Relaxed structures from a DFT study of the Pd3Si-terminated Fe2P-type Pd2Si(0001) / 7.4 Cl atoms per nm² / Pd3Si2-terminated Fe2P-type Pd2Si(0001) junction

They can include metastable forms and reference structures, such as a clean host or a free molecule. Learned potentials proposed many of the starting structures, and made any amorphous part.

The stack (Cl8Pd126Si63), relaxed in r2SCAN under constraints:
197
Lattice="11.2092 0 0 -5.6046 9.7074 0 0 0 39" pbc="T T F"
Si 7.473 0 6.5
Pd 1.868 0.689 6.5
Pd 5.267 1.274 6.5
Pd 9.679 1.274 6.5
Si 1.868 3.236 6.5
Pd 7.473 3.925 6.5
Pd -0.338 4.509 6.5
Pd 4.074 4.509 6.5
Si -3.736 6.472 6.5
Pd 1.868 7.16 6.5
Pd -1.531 7.745 6.5
Pd 5.267 7.745 6.5
Si 0 0 8.251
Si 3.736 0 8.251
Pd 7.473 1.713 8.251
Pd 0.385 2.379 8.251
Pd 3.352 2.379 8.251
Si -1.868 3.236 8.251
Si 5.605 3.236 8.251
Pd 1.868 4.949 8.251
Pd -2.253 5.615 8.251
Pd 5.989 5.615 8.251
Si 0 6.472 8.251
Si 3.736 6.472 8.251
Pd -3.736 8.185 8.251
Pd 0.385 8.851 8.251
Pd 3.352 8.851 8.251
Si 7.473 0 10.001
Pd 1.868 0.689 10.001
Pd 5.267 1.274 10.001
Pd 9.679 1.274 10.001
Si 1.868 3.236 10.001
Pd 7.473 3.925 10.001
Pd -0.338 4.509 10.001
Pd 4.074 4.509 10.001
Si -3.736 6.472 10.001
Pd 1.868 7.16 10.001
Pd -1.531 7.745 10.001
Pd 5.267 7.745 10.001
Si 0.009 -0.001 11.74
Si 3.737 0.003 11.738
Pd 3.342 2.383 11.747
Si -1.863 3.244 11.743
Si 5.602 3.242 11.741
Pd 1.873 4.94 11.747
Pd -2.254 5.622 11.75
Si 0.002 6.467 11.736
Si 3.744 6.468 11.744
Pd 7.474 1.721 11.753
Pd 0.388 2.383 11.752
Pd 5.992 5.618 11.759
Pd -3.725 8.182 11.75
Pd 0.379 8.847 11.762
Pd 3.357 8.846 11.754
Si 7.48 0.004 13.457
Pd 1.869 0.684 13.499
Pd 5.243 1.302 13.477
Pd 9.696 1.282 13.483
Si 1.868 3.235 13.487
Pd 7.493 3.947 13.491
Pd -0.332 4.526 13.496
Pd 4.075 4.5 13.504
Si -3.724 6.478 13.509
Pd 1.879 7.124 13.481
Pd -1.544 7.728 13.509
Pd 5.303 7.76 13.489
Si 0.003 0.008 15.245
Si 3.74 0.019 15.235
Pd 7.463 1.729 15.192
Si -1.861 3.233 15.238
Si 0.019 6.46 15.243
Pd 3.363 8.835 15.193
Pd 0.393 8.855 15.175
Pd 0.412 2.399 15.259
Pd 3.303 2.389 15.283
Si 5.576 3.236 15.262
Pd 1.86 4.9 15.281
Pd -2.23 5.603 15.303
Pd 5.985 5.613 15.258
Si 3.725 6.45 15.255
Pd -3.729 8.209 15.302
Pd 9.637 1.252 16.839
Pd 1.877 7.192 16.85
Si 7.491 0.009 16.93
Pd 5.299 1.26 16.851
Pd 7.447 3.954 16.917
Pd 5.284 7.709 16.915
Pd -1.507 7.755 16.891
Pd 1.826 0.78 17.026
Pd -0.273 4.431 17.026
Pd 4.015 4.471 16.984
Si 7.469 6.468 17.083
Si 1.889 3.245 17.206
Cl 0.026 6.548 18.634
Cl -1.781 9.675 18.632
Cl 9.287 3.162 18.664
Cl 5.639 3.316 18.717
Cl 3.838 6.443 18.715
Cl 5.522 9.684 18.666
Cl 1.756 9.635 19.07
Cl -3.594 6.545 19.213
Pd 0.936 2.678 19.367
Pd 2.827 3.762 21.033
Pd 0.22 6.879 21.114
Pd -1.381 9.656 21.115
Pd 0.123 0.44 21.168
Si 2.29 1.458 21.213
Pd -1.403 3.082 21.166
Pd 5.825 3.64 21.242
Si 0.563 4.45 21.211
Pd 4.22 6.417 21.238
Pd 8.269 0.43 21.354
Si 2.333 7.741 21.744
Si 6.027 1.344 21.752
Si 7.989 4.566 21.787
Si 6.104 7.832 21.782
Si -1.399 7.793 22.745
Si 4.194 4.552 22.847
Si 9.871 1.357 22.894
Pd 4.004 2.04 22.937
Pd -1.252 5.298 22.868
Pd 1.924 5.647 22.937
Pd -3.486 9.168 22.867
Pd 0.834 2.613 22.951
Pd 6.373 5.814 22.979
Pd 0.731 9.022 22.998
Pd 7.661 2.56 23.052
Pd 4.201 8.546 23.051
Pd -2.862 6.949 24.597
Pd 0.109 0.475 24.717
Pd -1.374 3.051 24.719
Pd 5.667 3.676 24.701
Pd 4.173 6.263 24.703
Pd 0.072 6.936 24.721
Pd -1.404 9.496 24.721
Pd 8.327 0.465 24.766
Si 2.35 1.335 24.813
Si 6.06 1.306 24.846
Pd 2.745 3.715 24.758
Si 0.488 4.561 24.82
Si 7.949 4.572 24.762
Si 2.317 7.788 24.838
Si 6.089 7.789 24.768
Pd 6.426 5.836 26.448
Si 9.821 1.328 26.469
Pd 4.204 2.008 26.494
Pd 0.81 2.59 26.485
Pd 7.611 2.618 26.483
Si 4.224 4.568 26.472
Pd -1.433 5.26 26.471
Pd 1.997 5.833 26.495
Si -1.423 7.78 26.454
Pd 4.225 8.476 26.483
Pd -3.611 9.031 26.47
Pd 0.791 9.054 26.495
Pd 0.084 0.465 28.228
Pd 8.326 0.465 28.228
Si 2.337 1.321 28.228
Si 6.073 1.321 28.228
Pd -1.399 3.034 28.228
Pd 2.722 3.7 28.228
Pd 5.689 3.7 28.228
Si 0.469 4.557 28.228
Si 7.942 4.557 28.228
Pd 4.205 6.27 28.228
Pd -2.883 6.936 28.228
Pd 0.084 6.936 28.228
Si 2.337 7.793 28.228
Si 6.073 7.793 28.228
Pd -1.399 9.506 28.228
Si 9.81 1.321 29.979
Pd 4.205 2.01 29.979
Pd 0.806 2.595 29.979
Pd 7.604 2.595 29.979
Si 4.205 4.557 29.979
Pd -1.399 5.246 29.979
Pd 1.999 5.83 29.979
Pd 6.411 5.83 29.979
Si -1.399 7.793 29.979
Pd 4.205 8.482 29.979
Pd -3.605 9.066 29.979
Pd 0.806 9.066 29.979
Pd 0.084 0.465 31.729
Pd 8.326 0.465 31.729
Si 2.337 1.321 31.729
Si 6.073 1.321 31.729
Pd -1.399 3.034 31.729
Pd 2.722 3.7 31.729
Pd 5.689 3.7 31.729
Si 0.469 4.557 31.729
Si 7.942 4.557 31.729
Pd 4.205 6.27 31.729
Pd -2.883 6.936 31.729
Pd 0.084 6.936 31.729
Si 2.337 7.793 31.729
Si 6.073 7.793 31.729
Pd -1.399 9.506 31.729

The stack (Cl8Pd128Si64), relaxed in r2SCAN under constraints:
200
Lattice="11.2092 0 0 -5.6046 9.7074 0 0 0 39" pbc="T T F"
Si 7.473 0 6.5
Pd 1.868 0.689 6.5
Pd 5.267 1.274 6.5
Pd 9.679 1.274 6.5
Si 1.868 3.236 6.5
Pd 7.473 3.925 6.5
Pd -0.338 4.509 6.5
Pd 4.074 4.509 6.5
Si -3.736 6.472 6.5
Pd 1.868 7.16 6.5
Pd -1.531 7.745 6.5
Pd 5.267 7.745 6.5
Si 0 0 8.251
Si 3.736 0 8.251
Pd 7.473 1.713 8.251
Pd 0.385 2.379 8.251
Pd 3.352 2.379 8.251
Si -1.868 3.236 8.251
Si 5.605 3.236 8.251
Pd 1.868 4.949 8.251
Pd -2.253 5.615 8.251
Pd 5.989 5.615 8.251
Si 0 6.472 8.251
Si 3.736 6.472 8.251
Pd -3.736 8.185 8.251
Pd 0.385 8.851 8.251
Pd 3.352 8.851 8.251
Si 7.473 0 10.001
Pd 1.868 0.689 10.001
Pd 5.267 1.274 10.001
Pd 9.679 1.274 10.001
Si 1.868 3.236 10.001
Pd 7.473 3.925 10.001
Pd -0.338 4.509 10.001
Pd 4.074 4.509 10.001
Si -3.736 6.472 10.001
Pd 1.868 7.16 10.001
Pd -1.531 7.745 10.001
Pd 5.267 7.745 10.001
Pd 0.369 2.399 11.716
Si 5.61 3.223 11.74
Si -1.875 3.254 11.75
Pd -3.728 8.188 11.731
Pd 3.348 8.833 11.718
Si 5.603 9.706 11.693
Si 3.744 0.006 11.776
Pd 7.507 1.714 11.765
Pd 3.343 2.362 11.774
Pd 1.877 4.935 11.776
Pd -2.269 5.626 11.764
Pd 5.978 5.615 11.755
Si 0.004 6.48 11.764
Si 3.736 6.458 11.765
Pd 0.394 8.873 11.774
Pd 1.731 0.685 13.475
Pd 9.763 1.163 13.475
Pd 5.337 1.372 13.531
Si 1.818 3.191 13.491
Pd 7.417 3.932 13.52
Pd 4.123 4.438 13.538
Pd -0.377 4.502 13.481
Si 7.435 6.508 13.488
Pd 1.899 7.151 13.481
Pd -1.532 7.787 13.471
Pd 5.282 7.78 13.48
Si 1.939 9.7 13.494
Pd 3.26 2.303 15.232
Pd 1.822 4.913 15.194
Pd -2.289 5.688 15.213
Pd 0.433 8.857 15.205
Si 11.2 0.004 15.281
Pd 7.626 1.676 15.252
Pd 0.29 2.397 15.307
Si 5.638 3.248 15.263
Si -1.879 3.332 15.253
Pd 5.996 5.702 15.321
Si 3.704 6.407 15.268
Si -0.013 6.488 15.289
Pd -3.697 8.242 15.253
Pd 3.386 8.761 15.308
Si -1.811 9.693 15.266
Pd 5.334 1.315 16.757
Pd 4.009 4.469 16.804
Pd 7.525 3.921 16.851
Pd -0.36 4.588 16.924
Pd 1.766 7.122 16.924
Pd -1.516 7.749 16.919
Si 1.808 3.243 17.019
Si 1.912 9.641 17.018
Pd 1.63 0.757 17.085
Si -3.706 6.583 17.063
Pd 5.504 8.008 17.142
Pd 9.781 0.949 17.202
Cl 5.438 3.252 18.613
Si 0.15 0.051 18.766
Cl 3.438 0.11 18.85
Cl 9.231 2.945 18.811
Cl 3.49 6.409 18.824
Cl -0.123 6.487 18.87
Cl 6.867 0.067 19.095
Cl 7.576 5.924 19.128
Cl 1.777 3.511 19.183
Pd 4.09 8.575 19.886
Pd 3.991 2.237 20.301
Pd 0.353 0.141 21.249
Pd 8.966 3.21 21.391
Pd 3.244 6.436 21.477
Pd 0.124 6.467 21.505
Pd 1.747 9.134 21.502
Si 9.289 0.825 21.633
Pd 7.35 5.998 21.597
Pd -2.381 9.661 21.595
Pd 1.657 2.652 21.688
Pd 5.964 3.349 21.678
Si 5.42 7.463 21.682
Si 5.483 1.003 21.875
Si 3.679 4.102 21.907
Si -0.143 4.122 22.036
Si -2.007 7.408 22.109
Si 7.451 4.147 23.234
Si 1.76 7.383 23.165
Si 1.684 0.865 23.253
Pd 7.514 1.599 23.263
Pd -0.56 2.003 23.302
Pd 1.783 4.895 23.308
Pd 5.172 5.516 23.306
Pd -4.073 8.125 23.314
Pd -0.371 8.726 23.297
Pd 3.974 8.669 23.27
Pd 3.919 2.138 23.357
Pd -1.682 5.375 23.351
Pd 1.714 2.633 25.04
Pd 5.898 3.3 25.007
Pd 0.269 6.556 25.049
Pd 3.214 0.028 25.056
Pd 0.256 0.068 25.138
Si 5.497 0.917 25.106
Pd 8.845 3.3 25.106
Si 3.624 4.159 25.082
Pd 7.357 5.87 25.079
Pd 3.216 6.554 25.06
Pd 1.767 9.092 25.057
Si 9.213 0.913 25.187
Si -0.113 4.17 25.165
Si -1.985 7.387 25.184
Si 5.468 7.391 25.176
Si 1.766 0.938 26.823
Pd 7.324 1.609 26.83
Pd 3.956 2.201 26.802
Si 7.33 4.152 26.819
Pd 1.754 4.845 26.827
Pd -1.651 5.435 26.844
Pd 5.13 5.403 26.818
Si 1.743 7.392 26.818
Pd -0.449 8.683 26.832
Pd -0.449 2.21 26.855
Pd -3.855 8.079 26.85
Pd 3.944 8.652 26.851
Pd 0.262 0.064 28.581
Pd 3.229 0.064 28.581
Si 5.482 0.921 28.581
Si 9.219 0.921 28.581
Pd 1.746 2.634 28.581
Pd 5.867 3.3 28.581
Pd 8.834 3.3 28.581
Si -0.122 4.157 28.581
Si 3.614 4.157 28.581
Pd 7.35 5.87 28.581
Pd 0.262 6.536 28.581
Pd 3.229 6.536 28.581
Si -1.991 7.393 28.581
Si 5.482 7.393 28.581
Pd 1.746 9.106 28.581
Si 1.746 0.921 30.332
Pd 7.35 1.61 30.332
Pd -0.46 2.194 30.332
Pd 3.952 2.194 30.332
Si 7.35 4.157 30.332
Pd 1.746 4.846 30.332
Pd -1.653 5.43 30.332
Pd 5.145 5.43 30.332
Si 1.746 7.393 30.332
Pd -3.859 8.081 30.332
Pd -0.46 8.666 30.332
Pd 3.952 8.666 30.332
Pd 0.262 0.064 32.082
Pd 3.229 0.064 32.082
Si 5.482 0.921 32.082
Si 9.219 0.921 32.082
Pd 1.746 2.634 32.082
Pd 5.867 3.3 32.082
Pd 8.834 3.3 32.082
Si -0.122 4.157 32.082
Si 3.614 4.157 32.082
Pd 7.35 5.87 32.082
Pd 0.262 6.536 32.082
Pd 3.229 6.536 32.082
Si -1.991 7.393 32.082
Si 5.482 7.393 32.082
Pd 1.746 9.106 32.082

The stack (Cl8Pd128Si64), relaxed in r2SCAN under constraints:
200
Lattice="11.2092 0 0 -5.6046 9.7074 0 0 0 39" pbc="T T F"
Si 7.473 0 6.5
Pd 1.868 0.689 6.5
Pd 5.267 1.274 6.5
Pd 9.679 1.274 6.5
Si 1.868 3.236 6.5
Pd 7.473 3.925 6.5
Pd -0.338 4.509 6.5
Pd 4.074 4.509 6.5
Si -3.736 6.472 6.5
Pd 1.868 7.16 6.5
Pd -1.531 7.745 6.5
Pd 5.267 7.745 6.5
Si 0 0 8.251
Si 3.736 0 8.251
Pd 7.473 1.713 8.251
Pd 0.385 2.379 8.251
Pd 3.352 2.379 8.251
Si -1.868 3.236 8.251
Si 5.605 3.236 8.251
Pd 1.868 4.949 8.251
Pd -2.253 5.615 8.251
Pd 5.989 5.615 8.251
Si 0 6.472 8.251
Si 3.736 6.472 8.251
Pd -3.736 8.185 8.251
Pd 0.385 8.851 8.251
Pd 3.352 8.851 8.251
Si 7.473 0 10.001
Pd 1.868 0.689 10.001
Pd 5.267 1.274 10.001
Pd 9.679 1.274 10.001
Si 1.868 3.236 10.001
Pd 7.473 3.925 10.001
Pd -0.338 4.509 10.001
Pd 4.074 4.509 10.001
Si -3.736 6.472 10.001
Pd 1.868 7.16 10.001
Pd -1.531 7.745 10.001
Pd 5.267 7.745 10.001
Pd 0.376 2.391 11.742
Si -1.866 3.247 11.748
Pd 1.87 4.945 11.747
Pd -2.24 5.641 11.736
Pd -3.749 8.182 11.735
Pd 3.349 8.861 11.727
Si -1.869 9.702 11.748
Si -0.005 0.008 11.764
Pd 7.474 1.715 11.768
Pd 3.345 2.372 11.754
Si 5.604 3.224 11.789
Pd 6.001 5.594 11.776
Si 0.014 6.473 11.797
Si 3.754 6.47 11.761
Pd 0.398 8.837 11.751
Pd 1.817 0.677 13.467
Pd 5.247 1.226 13.479
Pd 9.698 1.252 13.499
Si 1.851 3.24 13.481
Pd 7.612 3.93 13.504
Pd -0.354 4.524 13.49
Pd 4.067 4.491 13.494
Si -3.708 6.493 13.48
Pd 1.96 7.145 13.478
Pd -1.567 7.824 13.48
Pd 5.245 7.758 13.463
Si 1.891 9.685 13.49
Pd 7.451 1.695 15.222
Pd 3.333 2.347 15.22
Pd 0.398 2.389 15.235
Pd 6.023 5.616 15.172
Pd -3.783 8.194 15.246
Pd 0.402 8.794 15.218
Si 5.599 3.213 15.25
Si -1.861 3.266 15.316
Pd 1.85 4.945 15.264
Pd -2.231 5.709 15.279
Si 3.732 6.466 15.299
Pd 3.357 8.848 15.294
Si -1.886 9.688 15.287
Si -0.012 0.023 15.396
Si 0.016 6.454 15.456
Pd 7.543 3.947 16.819
Pd 4.085 4.497 16.805
Pd 1.884 0.74 16.95
Pd 5.28 1.191 16.869
Pd 9.648 1.319 16.903
Pd -0.329 4.464 16.944
Pd 5.286 7.658 16.912
Si 7.466 0.009 17.041
Si 1.896 3.217 17.036
Pd 1.865 7.211 16.988
Pd -1.596 7.868 16.973
Si -3.737 6.539 17.074
Cl 5.708 3.53 18.74
Pd -2.337 5.64 18.742
Cl 4.04 0.208 18.942
Cl 0.486 0.018 19.042
Cl -1.309 3.105 19.039
Cl 0.221 6.651 19.034
Cl 3.801 6.765 18.956
Cl 7.685 0.287 19.194
Cl 2.184 3.487 19.175
Pd 6.408 7.084 19.451
Si 7.002 4.888 19.841
Pd 4.069 0.339 21.524
Pd 0.974 0.382 21.536
Pd -3.061 6.167 21.537
Pd 0.924 6.789 21.512
Pd 4.025 6.808 21.518
Pd -1.576 3.571 21.581
Pd 2.501 3.063 21.69
Pd 2.507 9.502 21.684
Pd 6.571 3.632 21.801
Si 6.263 7.721 21.793
Si -1.271 7.717 21.867
Si 0.582 4.473 22.03
Si 6.232 1.208 22.131
Si 10.004 1.194 22.054
Si 4.373 4.536 22.156
Si 2.484 1.183 23.244
Si 2.49 7.681 23.247
Pd -3.147 8.385 23.338
Pd 8.165 1.973 23.439
Pd 0.301 2.483 23.402
Pd 4.644 2.466 23.416
Si 8.186 4.504 23.366
Pd 2.433 5.238 23.403
Pd -0.944 5.803 23.399
Pd 5.984 5.914 23.436
Pd 0.268 8.865 23.371
Pd 4.746 8.859 23.352
Pd 1.02 0.376 25.133
Pd 3.957 0.358 25.122
Pd 2.482 2.94 25.135
Pd 6.604 3.639 25.093
Pd 2.503 9.402 25.101
Si 6.23 1.228 25.18
Si 9.973 1.226 25.226
Pd -1.6 3.633 25.183
Si 4.345 4.476 25.22
Pd -3.086 6.196 25.195
Pd 1.023 6.861 25.178
Pd 3.949 6.85 25.161
Si 0.637 4.485 25.271
Si -1.228 7.71 25.278
Si 6.224 7.713 25.274
Si 2.5 1.24 26.894
Pd 8.071 1.922 26.891
Pd 0.292 2.493 26.925
Pd 4.708 2.498 26.891
Si 8.081 4.457 26.904
Pd 2.497 5.158 26.927
Pd -0.901 5.745 26.942
Pd 5.885 5.733 26.905
Si 2.496 7.727 26.907
Pd -3.116 8.411 26.926
Pd 0.3 9.01 26.91
Pd 4.696 8.987 26.912
Pd 1.01 0.381 28.664
Pd 3.977 0.381 28.664
Si 6.23 1.237 28.664
Si 9.967 1.237 28.664
Pd 2.494 2.95 28.664
Pd -1.627 3.617 28.664
Pd 6.615 3.617 28.664
Si 0.626 4.473 28.664
Si 4.362 4.473 28.664
Pd -3.111 6.186 28.664
Pd 1.01 6.852 28.664
Pd 3.977 6.852 28.664
Si -1.243 7.709 28.664
Si 6.23 7.709 28.664
Pd 2.494 9.422 28.664
Si 2.494 1.237 30.415
Pd 8.098 1.926 30.415
Pd 0.288 2.511 30.415
Pd 4.7 2.511 30.415
Si 8.098 4.473 30.415
Pd 2.494 5.162 30.415
Pd -0.905 5.747 30.415
Pd 5.893 5.747 30.415
Si 2.494 7.709 30.415
Pd -3.111 8.398 30.415
Pd 0.288 8.982 30.415
Pd 4.7 8.982 30.415
Pd 1.01 0.381 32.165
Pd 3.977 0.381 32.165
Si 6.23 1.237 32.165
Si 9.967 1.237 32.165
Pd 2.494 2.95 32.165
Pd -1.627 3.617 32.165
Pd 6.615 3.617 32.165
Si 0.626 4.473 32.165
Si 4.362 4.473 32.165
Pd -3.111 6.186 32.165
Pd 1.01 6.852 32.165
Pd 3.977 6.852 32.165
Si -1.243 7.709 32.165
Si 6.23 7.709 32.165
Pd 2.494 9.422 32.165

The stack (Cl8Pd124Si62), relaxed in r2SCAN under constraints:
194
Lattice="11.2092 0 0 -5.6046 9.7074 0 0 0 39" pbc="T T F"
Si 7.473 0 6.5
Pd 1.868 0.689 6.5
Pd 5.267 1.274 6.5
Pd 9.679 1.274 6.5
Si 1.868 3.236 6.5
Pd 7.473 3.925 6.5
Pd -0.338 4.509 6.5
Pd 4.074 4.509 6.5
Si -3.736 6.472 6.5
Pd 1.868 7.16 6.5
Pd -1.531 7.745 6.5
Pd 5.267 7.745 6.5
Si 0 0 8.251
Si 3.736 0 8.251
Pd 7.473 1.713 8.251
Pd 0.385 2.379 8.251
Pd 3.352 2.379 8.251
Si -1.868 3.236 8.251
Si 5.605 3.236 8.251
Pd 1.868 4.949 8.251
Pd -2.253 5.615 8.251
Pd 5.989 5.615 8.251
Si 0 6.472 8.251
Si 3.736 6.472 8.251
Pd -3.736 8.185 8.251
Pd 0.385 8.851 8.251
Pd 3.352 8.851 8.251
Si 7.473 0 10.001
Pd 1.868 0.689 10.001
Pd 5.267 1.274 10.001
Pd 9.679 1.274 10.001
Si 1.868 3.236 10.001
Pd 7.473 3.925 10.001
Pd -0.338 4.509 10.001
Pd 4.074 4.509 10.001
Si -3.736 6.472 10.001
Pd 1.868 7.16 10.001
Pd -1.531 7.745 10.001
Pd 5.267 7.745 10.001
Si 3.748 0.005 11.678
Pd 3.358 2.381 11.748
Si -1.864 3.237 11.682
Si 5.616 3.228 11.695
Pd 5.979 5.621 11.743
Si -0.005 6.475 11.72
Si 3.724 6.469 11.674
Si 5.607 9.701 11.668
Pd 7.484 1.704 11.751
Pd 0.405 2.344 11.758
Pd 1.879 4.937 11.79
Pd -2.289 5.619 11.786
Pd -3.752 8.184 11.764
Pd 0.39 8.879 11.781
Pd 3.363 8.866 11.764
Pd -0.404 4.439 13.442
Pd 2.008 0.651 13.527
Pd 9.643 1.325 13.511
Si 1.877 3.182 13.497
Pd 7.326 3.899 13.542
Si 7.412 6.484 13.521
Pd 1.886 7.195 13.469
Pd 5.249 7.675 13.516
Pd -1.564 7.781 13.491
Si 7.511 0.019 13.563
Pd 5.316 1.386 13.555
Pd 4.185 4.417 13.555
Si -5.581 9.689 14.821
Si -0.088 6.446 15.04
Si 3.73 6.393 15.023
Pd 1.79 5.007 15.102
Pd 0.371 2.299 15.248
Si -1.862 3.27 15.168
Pd -2.321 5.617 15.199
Pd 0.405 8.78 15.22
Si -1.79 9.704 15.156
Pd 7.547 1.73 15.305
Pd 3.261 2.365 15.296
Pd 3.483 8.766 15.292
Si 5.601 3.268 15.382
Pd 6.022 5.729 15.407
Pd -3.742 8.219 15.354
Pd 5.223 1.238 16.775
Pd -0.316 4.485 16.839
Pd 3.928 4.561 16.795
Si 1.815 3.364 16.943
Pd -1.479 7.579 16.921
Pd 7.491 3.974 16.979
Si -3.625 6.433 17.193
Cl 1.995 9.513 17.254
Cl -1.808 3.249 18.537
Cl 0.272 6.331 18.473
Cl 3.576 6.318 18.494
Cl -1.622 9.508 18.536
Cl 1.755 2.216 18.715
Cl 5.715 2.909 18.687
Pd 6.039 5.774 18.842
Cl 4.878 9.642 19.02
Pd -3.077 7.535 19.305
Pd 7.988 5.258 20.878
Pd 3.934 5.951 20.94
Pd 9.537 2.781 20.99
Pd 0.757 5.957 20.961
Si 6.215 6.876 20.986
Pd -4.614 9.241 20.953
Si 9.876 0.353 21.082
Pd 6.4 2.735 21.127
Pd 2.309 8.672 21.076
Pd -1.674 9.262 21.069
Pd 2.351 2.277 21.191
Si -1.478 6.869 21.172
Si 6.123 0.397 21.632
Si 0.423 3.652 21.601
Si 4.261 3.693 21.578
Si 2.381 6.888 22.637
Si 2.333 0.374 22.722
Si 7.992 3.676 22.694
Pd 4.627 8.109 22.665
Pd 8.116 1.146 22.77
Pd 0.07 1.518 22.754
Pd 2.337 4.452 22.845
Pd -1.147 5.066 22.808
Pd 5.874 5.1 22.766
Pd -3.306 7.542 22.782
Pd 0.088 8.004 22.794
Pd 4.501 1.662 22.882
Pd 2.3 2.138 24.538
Pd 6.488 2.807 24.494
Pd 9.467 2.834 24.541
Pd 3.847 6.066 24.538
Pd 2.368 8.59 24.472
Si 6.105 0.405 24.573
Si 9.834 0.409 24.601
Si 4.218 3.667 24.628
Pd 7.957 5.348 24.598
Pd 0.883 6.046 24.594
Si 6.101 6.895 24.625
Pd -1.784 9.248 24.555
Pd -4.725 9.257 24.565
Si 0.482 3.683 24.678
Si -1.394 6.885 24.681
Si 2.354 0.426 26.298
Pd 7.96 1.103 26.285
Pd 0.134 1.681 26.32
Pd 4.559 1.702 26.283
Si 7.947 3.631 26.299
Pd 2.385 4.353 26.315
Pd -1.049 4.927 26.335
Pd 5.738 4.908 26.309
Si 2.368 6.918 26.294
Pd -3.26 7.582 26.33
Pd 0.176 8.207 26.308
Pd 4.548 8.181 26.309
Si 6.091 0.422 28.058
Si 9.827 0.422 28.058
Pd 2.354 2.135 28.058
Pd 6.475 2.802 28.058
Pd 9.442 2.802 28.058
Si 0.486 3.658 28.058
Si 4.222 3.658 28.058
Pd 7.959 5.371 28.058
Pd 0.871 6.037 28.058
Pd 3.838 6.037 28.058
Si -1.382 6.894 28.058
Si 6.091 6.894 28.058
Pd 2.354 8.607 28.058
Pd -4.734 9.273 28.058
Pd -1.767 9.273 28.058
Si 2.354 0.422 29.809
Pd 7.959 1.111 29.809
Pd 0.148 1.696 29.809
Pd 4.56 1.696 29.809
Si 7.959 3.658 29.809
Pd 2.354 4.347 29.809
Pd -1.045 4.932 29.809
Pd 5.753 4.932 29.809
Si 2.354 6.894 29.809
Pd -3.25 7.583 29.809
Pd 0.148 8.167 29.809
Pd 4.56 8.167 29.809
Si 6.091 0.422 31.559
Si 9.827 0.422 31.559
Pd 2.354 2.135 31.559
Pd 6.475 2.802 31.559
Pd 9.442 2.802 31.559
Si 0.486 3.658 31.559
Si 4.222 3.658 31.559
Pd 7.959 5.371 31.559
Pd 0.871 6.037 31.559
Pd 3.838 6.037 31.559
Si -1.382 6.894 31.559
Si 6.091 6.894 31.559
Pd 2.354 8.607 31.559
Pd -4.734 9.273 31.559
Pd -1.767 9.273 31.559
